Relaxed structures: Fd-3m Ge(100) on P21/c SrNb2O6(011)

6 cells of Ge(100) on 1 of SrNb2O6(011), with [011] along [100]; the film is strained by +2.8% and −3.9% in the plane and +0.5% along its normal. The learned potential PET-MAD placed the film on the substrate, for up to three pairs of terminations. DFT then relaxed up to 6 Å on each side of the interface, with the rest of the substrate held and the rest of the film rigid, and the same atoms of each slab alone.

The interface (Ge96H12Nb32O96Sr16), relaxed in r2SCAN+rVV10:
252
Lattice="7.6884 0 0 0.068 12.3395 0 0 0 56" pbc="T T F"
Sr 1.991 1.761 6.528
O 0.423 5.968 6.513
O 3.599 5.958 6.514
Sr 2.027 7.786 6.76
O 2.042 10.534 7.006
O 0.285 3.145 7.386
O 3.701 3.142 7.387
O 0.355 0.368 7.62
O 5.856 10.974 7.568
O 3.623 0.388 7.656
O 4.095 8.832 7.71
O 7.663 8.843 7.689
Nb 0.084 10.879 7.795
Nb 3.833 10.868 7.795
Nb 0.107 4.96 7.935
Nb 3.9 4.954 7.942
O 5.848 4.943 8.052
O 5.847 1.675 8.67
O 2.004 5.086 8.651
Nb 4.052 1.98 9.149
O 1.982 1.916 9.232
Nb 0.034 1.985 9.174
O 2.015 8.249 9.313
O 4.233 6.468 9.477
O 7.479 6.474 9.472
Nb 0.081 8.264 9.543
Nb 4.036 8.268 9.553
O 0.306 10.637 9.58
O 3.672 10.629 9.586
O 4.156 3.649 9.932
O 7.541 3.649 9.941
O 5.862 8.827 9.922
O 7.411 0.945 10.759
O 4.222 0.958 10.764
Sr 5.855 11.293 10.817
Sr 5.846 5.15 11.047
Sr 1.999 4.279 11.085
O 0.429 8.57 11.505
O 3.57 8.565 11.501
Sr 2.008 10.664 11.518
O 1.949 0.755 12.253
O 0.333 5.719 12.387
O 3.654 5.716 12.383
O 4.205 11.376 12.641
O 7.525 11.377 12.647
Nb 3.713 1.162 12.722
O 5.832 7.374 12.71
Nb 7.643 1.193 12.751
O 0.43 3.023 12.84
O 3.501 3.029 12.871
O 5.798 1.372 13.04
Nb 7.677 7.501 13.025
Nb 3.748 7.507 13.066
O 5.842 4.389 13.541
O 1.983 7.645 13.672
Nb 4.077 4.527 14.147
Nb 0.148 4.532 14.188
O 2.026 10.661 14.173
O 4.323 9.005 14.342
O 7.394 9.01 14.372
O 1.992 4.659 14.503
Nb 0.182 10.841 14.462
Nb 4.111 10.871 14.491
O 0.299 0.656 14.566
O 3.62 0.657 14.572
O 4.171 6.318 14.83
O 7.491 6.314 14.826
O 5.876 11.279 14.959
Sr 5.804 1.401 15.728
O 4.289 3.545 15.741
O 7.36 3.524 15.719
Sr 1.986 6.813 16.113
Sr 5.838 7.75 16.081
Sr 1.952 0.822 16.466
O 0.464 11.039 16.475
O 3.535 11.017 16.453
O 1.949 3.284 17.235
O 0.333 8.248 17.368
O 3.654 8.245 17.364
O 4.137 1.566 17.622
O 7.457 1.567 17.628
Nb 3.713 3.691 17.703
Nb 7.643 3.722 17.732
O 5.832 9.903 17.691
O 0.43 5.553 17.822
O 3.501 5.558 17.852
O 5.798 3.901 18.021
Nb 3.748 10.036 18.047
Nb 7.677 10.03 18.006
O 5.842 6.918 18.522
O 1.983 10.174 18.653
Nb 4.077 7.056 19.128
O 1.958 0.851 19.154
Nb 0.148 7.061 19.169
O 4.323 11.534 19.323
Nb 0.114 1.03 19.443
O 7.394 11.539 19.354
Nb 4.043 1.061 19.472
O 0.299 3.185 19.547
O 1.992 7.188 19.485
O 3.62 3.186 19.553
O 4.171 8.847 19.811
O 7.491 8.843 19.807
O 5.808 1.468 19.941
Sr 5.809 3.93 20.691
O 7.361 6.039 20.683
O 4.291 6.062 20.709
Sr 1.982 9.367 21.093
Sr 5.83 10.264 21.107
O 0.381 1.23 21.45
O 3.476 1.197 21.447
Sr 1.957 3.345 21.428
O 1.95 5.82 22.208
O 0.316 10.768 22.381
O 3.655 10.764 22.415
O 4.129 4.081 22.571
O 7.468 4.087 22.581
O 5.76 0.127 22.693
Nb 3.73 6.281 22.662
Nb 7.686 6.297 22.683
O 0.415 8.119 22.796
O 3.508 8.12 22.801
O 5.806 6.448 22.942
Nb 7.602 0.242 23.004
Nb 3.633 0.26 23.085
O 1.883 0.389 23.575
O 5.82 9.358 23.661
Nb 4.034 9.652 24.149
O 1.97 3.4 24.197
Nb 0.17 9.653 24.185
O 4.211 1.767 24.34
O 7.327 1.778 24.34
Nb 0.133 3.626 24.38
Nb 4.055 3.671 24.406
O 0.23 5.719 24.481
O 3.708 5.732 24.482
O 1.989 9.7 24.479
O 4.234 11.399 24.824
O 7.376 11.374 24.765
O 5.808 3.966 25.011
Sr 5.827 6.54 25.521
O 4.156 8.493 25.732
Sr 5.753 0.6 25.836
O 7.493 8.502 25.753
Ge 0.694 4.091 27.148
Ge 3.223 4.131 27.096
Ge 0.777 0.103 27.315
Ge 0.698 8.335 27.337
Ge 3.265 8.291 27.303
Ge 3.053 0.097 27.904
Ge 0.192 6.136 28.51
Ge 3.875 6.134 28.491
Ge 0.23 2.167 28.644
Ge 3.904 2.301 28.632
Ge 3.958 10.264 28.645
Ge 0.261 10.415 28.632
Ge 5.884 6.222 29.939
Ge 5.907 2.118 30.019
Ge 5.958 10.335 30.036
Ge 2.046 6.237 30.097
Ge 2.047 2.128 30.221
Ge 2.086 10.306 30.223
Ge 5.872 0.066 31.435
Ge 5.899 4.188 31.422
Ge 5.923 8.259 31.418
Ge 2.037 0.052 31.517
Ge 2.067 4.212 31.508
Ge 2.084 8.244 31.516
Ge 0.113 0.067 32.946
Ge 3.958 0.067 32.946
Ge 0.136 4.18 32.946
Ge 3.98 4.18 32.946
Ge 0.159 8.293 32.946
Ge 4.003 8.293 32.946
Ge 0.125 2.123 34.314
Ge 3.969 2.123 34.314
Ge 0.147 6.236 34.314
Ge 3.992 6.236 34.314
Ge 0.17 10.349 34.314
Ge 4.014 10.349 34.314
Ge 2.047 2.123 35.789
Ge 5.891 2.123 35.789
Ge 2.07 6.237 35.789
Ge 5.914 6.237 35.789
Ge 2.092 10.35 35.789
Ge 5.936 10.35 35.789
Ge 2.036 0.067 37.157
Ge 5.88 0.067 37.157
Ge 2.058 4.18 37.157
Ge 5.902 4.18 37.157
Ge 2.081 8.293 37.157
Ge 5.925 8.293 37.157
Ge 0.113 0.067 38.632
Ge 3.958 0.067 38.632
Ge 0.136 4.18 38.632
Ge 3.98 4.18 38.632
Ge 0.159 8.293 38.632
Ge 4.003 8.293 38.632
Ge 0.125 2.123 40.001
Ge 3.969 2.123 40.001
Ge 0.147 6.236 40.001
Ge 3.992 6.236 40.001
Ge 0.17 10.349 40.001
Ge 4.014 10.349 40.001
Ge 2.047 2.123 41.475
Ge 5.891 2.123 41.475
Ge 2.07 6.237 41.475
Ge 5.914 6.237 41.475
Ge 2.092 10.35 41.475
Ge 5.936 10.35 41.475
Ge 2.036 0.067 42.844
Ge 5.88 0.067 42.844
Ge 2.058 4.18 42.844
Ge 5.902 4.18 42.844
Ge 2.081 8.293 42.844
Ge 5.925 8.293 42.844
Ge 0.114 0.071 44.319
Ge 3.958 0.071 44.319
Ge 0.137 4.184 44.319
Ge 3.981 4.184 44.319
Ge 0.159 8.297 44.319
Ge 4.004 8.297 44.319
Ge 0.128 2.127 45.693
Ge 3.972 2.127 45.693
Ge 0.15 6.241 45.693
Ge 3.994 6.241 45.693
Ge 0.173 10.354 45.693
Ge 4.017 10.354 45.693
Ge 2.05 2.131 47.163
Ge 5.894 2.131 47.163
Ge 2.072 6.244 47.163
Ge 5.917 6.244 47.163
Ge 2.095 10.357 47.163
Ge 5.939 10.357 47.163
Ge 2.041 0.074 48.499
Ge 5.886 0.074 48.499
Ge 2.064 4.187 48.499
Ge 5.908 4.187 48.499
Ge 2.087 8.3 48.499
Ge 5.931 8.3 48.499
H 0.871 0.085 49.462
H 3.206 0.066 49.468
H 4.715 0.085 49.462
H 7.051 0.066 49.468
H 0.894 4.199 49.462
H 3.229 4.179 49.468
H 4.738 4.199 49.462
H 7.073 4.179 49.468
H 0.917 8.312 49.462
H 3.252 8.292 49.468
H 4.761 8.312 49.462
H 7.096 8.292 49.468

The strained slab of Fd-3m Ge(100) alone (Ge96H12), relaxed in r2SCAN+rVV10:
108
Lattice="7.6884 0 0 0.068 12.3395 0 0 0 35.84" pbc="T T F"
Ge 0.589 0.123 6.663
Ge 3.455 4.265 6.692
Ge 3.476 8.31 6.695
Ge 2.964 0.122 7.48
Ge 1.108 4.18 7.478
Ge 1.129 8.4 7.482
Ge 3.816 6.287 8.227
Ge 0.132 2.039 8.268
Ge 3.85 2.302 8.267
Ge 0.115 6.293 8.289
Ge 3.892 10.274 8.27
Ge 0.177 10.548 8.271
Ge 5.832 2.179 9.694
Ge 5.791 6.291 9.688
Ge 5.877 10.401 9.694
Ge 1.99 2.176 9.886
Ge 2.039 6.291 9.887
Ge 2.034 10.404 9.887
Ge 5.807 0.12 11.125
Ge 5.84 4.236 11.127
Ge 5.862 8.345 11.127
Ge 1.959 0.12 11.23
Ge 1.991 4.236 11.231
Ge 2.013 8.345 11.232
Ge 0.046 0.118 12.656
Ge 3.89 0.118 12.656
Ge 0.068 4.231 12.656
Ge 3.912 4.231 12.656
Ge 0.091 8.345 12.656
Ge 3.935 8.345 12.656
Ge 0.057 2.175 14.025
Ge 3.901 2.175 14.025
Ge 0.08 6.288 14.025
Ge 3.924 6.288 14.025
Ge 0.102 10.401 14.025
Ge 3.947 10.401 14.025
Ge 1.979 2.175 15.499
Ge 5.823 2.175 15.499
Ge 2.002 6.288 15.499
Ge 5.846 6.288 15.499
Ge 2.024 10.401 15.499
Ge 5.869 10.401 15.499
Ge 1.968 0.118 16.868
Ge 5.812 0.118 16.868
Ge 1.99 4.231 16.868
Ge 5.835 4.231 16.868
Ge 2.013 8.344 16.868
Ge 5.857 8.344 16.868
Ge 0.046 0.118 18.343
Ge 3.89 0.118 18.343
Ge 0.068 4.231 18.343
Ge 3.912 4.231 18.343
Ge 0.091 8.345 18.343
Ge 3.935 8.345 18.343
Ge 0.057 2.175 19.711
Ge 3.901 2.175 19.711
Ge 0.08 6.288 19.711
Ge 3.924 6.288 19.711
Ge 0.102 10.401 19.711
Ge 3.947 10.401 19.711
Ge 1.979 2.175 21.186
Ge 5.823 2.175 21.186
Ge 2.002 6.288 21.186
Ge 5.846 6.288 21.186
Ge 2.024 10.401 21.186
Ge 5.869 10.401 21.186
Ge 1.968 0.118 22.554
Ge 5.812 0.118 22.554
Ge 1.99 4.231 22.554
Ge 5.835 4.231 22.554
Ge 2.013 8.344 22.554
Ge 5.857 8.344 22.554
Ge 0.046 0.122 24.029
Ge 3.89 0.122 24.029
Ge 0.069 4.235 24.029
Ge 3.913 4.235 24.029
Ge 0.092 8.348 24.029
Ge 3.936 8.348 24.029
Ge 0.06 2.179 25.404
Ge 3.904 2.179 25.404
Ge 0.082 6.292 25.404
Ge 3.927 6.292 25.404
Ge 0.105 10.405 25.404
Ge 3.949 10.405 25.404
Ge 1.982 2.182 26.873
Ge 5.826 2.182 26.873
Ge 2.005 6.295 26.873
Ge 5.849 6.295 26.873
Ge 2.027 10.409 26.873
Ge 5.871 10.409 26.873
Ge 1.974 0.126 28.21
Ge 5.818 0.126 28.21
Ge 1.996 4.239 28.21
Ge 5.84 4.239 28.21
Ge 2.019 8.352 28.21
Ge 5.863 8.352 28.21
H 0.803 0.137 29.172
H 3.139 0.117 29.178
H 4.648 0.137 29.172
H 6.983 0.117 29.178
H 0.826 4.25 29.172
H 3.161 4.23 29.178
H 4.67 4.25 29.172
H 7.005 4.23 29.178
H 3.184 8.344 29.178
H 7.028 8.344 29.178
H 0.849 8.363 29.172
H 4.693 8.363 29.172

The interface (Ge96H12Nb32O96Sr16), relaxed in r2SCAN+rVV10:
252
Lattice="7.6884 0 0 0.068 12.3395 0 0 0 57.6" pbc="T T F"
Sr 5.852 2.685 7.299
O 3.548 5.989 7.346
O 0.457 5.996 7.358
Sr 2.015 7.868 7.55
O 2.014 10.557 7.883
O 0.277 3.164 8.221
O 3.728 3.166 8.219
O 5.855 11.012 8.331
O 4.09 8.848 8.519
O 7.626 8.851 8.511
O 0.28 0.423 8.596
O 3.631 0.425 8.621
O 5.845 4.806 8.595
Nb 0.127 10.934 8.62
Nb 3.847 10.937 8.624
Nb 0.146 4.992 8.786
Nb 3.846 4.99 8.781
O 5.824 1.787 9.452
O 2.001 5.1 9.519
Nb 0.125 2.006 10.004
Nb 3.98 2.013 10.001
O 2.005 8.199 10.105
O 4.329 6.471 10.226
O 7.382 6.472 10.236
O 1.997 2.018 10.314
Nb 0.076 8.268 10.326
Nb 4.057 8.282 10.335
O 0.316 10.611 10.405
O 3.693 10.611 10.413
O 4.153 3.711 10.745
O 7.526 3.698 10.735
O 5.856 8.841 10.743
O 4.259 0.98 11.591
O 7.381 0.97 11.568
Sr 5.862 11.292 11.636
Sr 1.992 4.251 11.934
Sr 5.845 5.147 11.902
O 3.563 8.536 12.3
O 0.425 8.552 12.311
Sr 2.012 10.64 12.337
O 1.949 0.755 13.069
O 0.333 5.719 13.203
O 3.654 5.716 13.198
Nb 3.713 1.162 13.538
O 5.832 7.374 13.525
O 4.205 11.376 13.457
O 7.525 11.377 13.463
Nb 7.643 1.193 13.567
O 0.43 3.023 13.656
O 3.501 3.029 13.686
Nb 7.677 7.501 13.841
O 5.798 1.372 13.855
Nb 3.748 7.507 13.882
O 5.842 4.389 14.357
O 1.983 7.645 14.488
Nb 0.148 4.532 15.004
Nb 4.077 4.527 14.963
O 2.026 10.661 14.989
O 4.323 9.005 15.158
O 7.394 9.01 15.188
O 1.992 4.659 15.319
Nb 0.182 10.841 15.278
Nb 4.111 10.871 15.306
O 0.299 0.656 15.382
O 3.62 0.657 15.387
O 4.171 6.318 15.646
O 7.491 6.314 15.642
O 5.876 11.279 15.775
Sr 5.804 1.401 16.544
O 7.36 3.524 16.535
O 4.289 3.545 16.557
Sr 1.986 6.813 16.929
Sr 5.838 7.75 16.897
Sr 1.952 0.822 17.282
O 0.464 11.039 17.291
O 3.535 11.017 17.269
O 1.949 3.284 18.05
O 0.333 8.248 18.184
O 3.654 8.245 18.18
O 4.137 1.566 18.438
O 7.457 1.567 18.444
Nb 3.713 3.691 18.519
Nb 7.643 3.722 18.548
O 5.832 9.903 18.507
O 0.43 5.553 18.637
O 3.501 5.558 18.668
O 5.798 3.901 18.837
Nb 7.677 10.03 18.822
Nb 3.748 10.036 18.863
O 5.842 6.918 19.338
O 1.983 10.174 19.469
Nb 4.077 7.056 19.944
O 1.958 0.851 19.97
Nb 0.148 7.061 19.985
O 4.323 11.534 20.139
O 7.394 11.539 20.169
Nb 0.114 1.03 20.259
Nb 4.043 1.061 20.288
O 1.992 7.188 20.3
O 0.299 3.185 20.363
O 3.62 3.186 20.369
O 4.171 8.847 20.627
O 7.491 8.843 20.623
O 5.808 1.468 20.756
Sr 5.805 3.943 21.509
O 7.36 6.045 21.5
O 4.29 6.067 21.527
Sr 1.979 9.375 21.893
Sr 5.84 10.256 21.898
O 3.47 1.202 22.245
O 0.368 1.218 22.285
Sr 1.958 3.342 22.261
O 1.949 5.82 23.023
O 3.671 10.737 23.187
O 0.303 10.767 23.23
O 5.744 0.085 23.44
O 4.129 4.093 23.405
O 7.473 4.101 23.407
Nb 3.724 6.256 23.5
Nb 7.687 6.301 23.509
O 0.45 8.134 23.619
O 3.467 8.122 23.645
O 5.809 6.483 23.762
Nb 3.731 0.246 23.854
Nb 7.563 0.277 23.855
O 1.916 0.357 24.368
O 5.831 9.397 24.498
Nb 4.01 9.616 24.937
Nb 0.13 9.647 24.977
O 4.174 1.759 25.096
O 7.421 1.764 25.149
O 1.968 3.423 25.073
Nb 0.112 3.627 25.214
Nb 4.069 3.619 25.247
O 0.239 5.747 25.295
O 3.706 5.738 25.303
O 1.971 9.757 25.428
O 4.086 11.378 25.595
O 7.52 11.398 25.635
O 5.828 3.995 25.808
Sr 5.816 6.52 26.347
O 4.164 8.497 26.546
O 7.481 8.486 26.552
Sr 1.947 12.042 26.655
Ge 3.26 4.137 27.944
Ge 0.724 4.181 27.933
Ge 0.707 8.327 28.117
Ge 3.307 8.377 28.147
Ge 4.562 0.203 28.235
Ge 6.873 0.175 28.642
Ge 0.161 6.178 29.342
Ge 3.834 6.177 29.32
Ge 3.958 10.442 29.429
Ge 0.081 2.34 29.457
Ge 3.904 2.274 29.465
Ge 0.091 10.338 29.462
Ge 5.837 6.27 30.767
Ge 1.99 2.084 30.928
Ge 2.007 6.284 30.926
Ge 2.034 10.463 30.924
Ge 5.824 2.266 30.951
Ge 5.85 10.298 30.955
Ge 1.969 0.109 32.338
Ge 5.814 0.119 32.255
Ge 1.993 4.199 32.276
Ge 5.846 4.296 32.301
Ge 5.862 8.254 32.287
Ge 2.019 8.358 32.279
Ge 0.05 0.116 33.764
Ge 3.894 0.116 33.764
Ge 0.072 4.229 33.764
Ge 3.917 4.229 33.764
Ge 0.095 8.342 33.764
Ge 3.939 8.342 33.764
Ge 0.061 2.172 35.133
Ge 3.905 2.172 35.133
Ge 0.084 6.285 35.133
Ge 3.928 6.285 35.133
Ge 0.106 10.398 35.133
Ge 3.951 10.398 35.133
Ge 1.983 2.172 36.607
Ge 5.827 2.172 36.607
Ge 2.006 6.285 36.607
Ge 5.85 6.285 36.607
Ge 2.029 10.399 36.607
Ge 5.873 10.399 36.607
Ge 1.972 0.115 37.976
Ge 5.816 0.115 37.976
Ge 1.994 4.229 37.976
Ge 5.839 4.229 37.976
Ge 2.017 8.342 37.976
Ge 5.861 8.342 37.976
Ge 0.05 0.116 39.45
Ge 3.894 0.116 39.45
Ge 0.072 4.229 39.45
Ge 3.917 4.229 39.45
Ge 0.095 8.342 39.45
Ge 3.939 8.342 39.45
Ge 0.061 2.172 40.819
Ge 3.905 2.172 40.819
Ge 0.084 6.285 40.819
Ge 3.928 6.285 40.819
Ge 0.106 10.398 40.819
Ge 3.951 10.398 40.819
Ge 1.983 2.172 42.293
Ge 5.827 2.172 42.293
Ge 2.006 6.285 42.293
Ge 5.85 6.285 42.293
Ge 2.029 10.399 42.293
Ge 5.873 10.399 42.293
Ge 1.972 0.115 43.662
Ge 5.816 0.115 43.662
Ge 1.994 4.229 43.662
Ge 5.839 4.229 43.662
Ge 2.017 8.342 43.662
Ge 5.861 8.342 43.662
Ge 0.05 0.119 45.137
Ge 3.895 0.119 45.137
Ge 0.073 4.233 45.137
Ge 3.917 4.233 45.137
Ge 0.096 8.346 45.137
Ge 3.94 8.346 45.137
Ge 0.064 2.176 46.511
Ge 3.908 2.176 46.511
Ge 0.087 6.289 46.511
Ge 3.931 6.289 46.511
Ge 0.109 10.403 46.511
Ge 3.953 10.403 46.511
Ge 1.986 2.179 47.981
Ge 5.83 2.179 47.981
Ge 2.009 6.293 47.981
Ge 5.853 6.293 47.981
Ge 2.031 10.406 47.981
Ge 5.875 10.406 47.981
Ge 1.978 0.123 49.318
Ge 5.822 0.123 49.318
Ge 2 4.236 49.318
Ge 5.844 4.236 49.318
Ge 2.023 8.349 49.318
Ge 5.867 8.349 49.318
H 0.807 0.134 50.28
H 3.143 0.114 50.286
H 4.652 0.134 50.28
H 6.987 0.114 50.286
H 0.83 4.247 50.28
H 3.165 4.228 50.286
H 4.674 4.247 50.28
H 7.01 4.228 50.286
H 3.188 8.341 50.286
H 7.032 8.341 50.286
H 0.853 8.361 50.28
H 4.697 8.361 50.28
